Relaxed structures from a DFT study of the gas-phase silylation SiH3N(CH3)2 + SiH2Cl2 → SiH3SiHCl2 + HN(CH3)2

They can include metastable forms and fragments. Learned potentials proposed many of the starting structures.

The products' complex (2 C, 2 Cl, 11 H, 1 N and 2 Si atoms, singlet), relaxed in ωB97X-D3(BJ):
18
pbc="F F F"
C 0.773 -1.272 1.152
H 1.494 -0.723 1.77
H 1.029 -2.345 1.154
H -0.229 -1.15 1.584
N 0.78 -0.721 -0.211
C -0.129 -1.451 -1.105
H 0.117 -2.525 -1.153
H -0.077 -1.022 -2.115
H -1.158 -1.347 -0.731
Si -1.621 1.383 0.531
H -2.624 1.772 -0.494
H -2.04 0.061 1.08
H -1.626 2.365 1.642
Cl 2.165 1.68 0.722
Si 0.473 1.47 -0.473
H 0.766 1.066 -1.863
H 1.726 -0.792 -0.577
Cl 0.181 3.552 -0.913
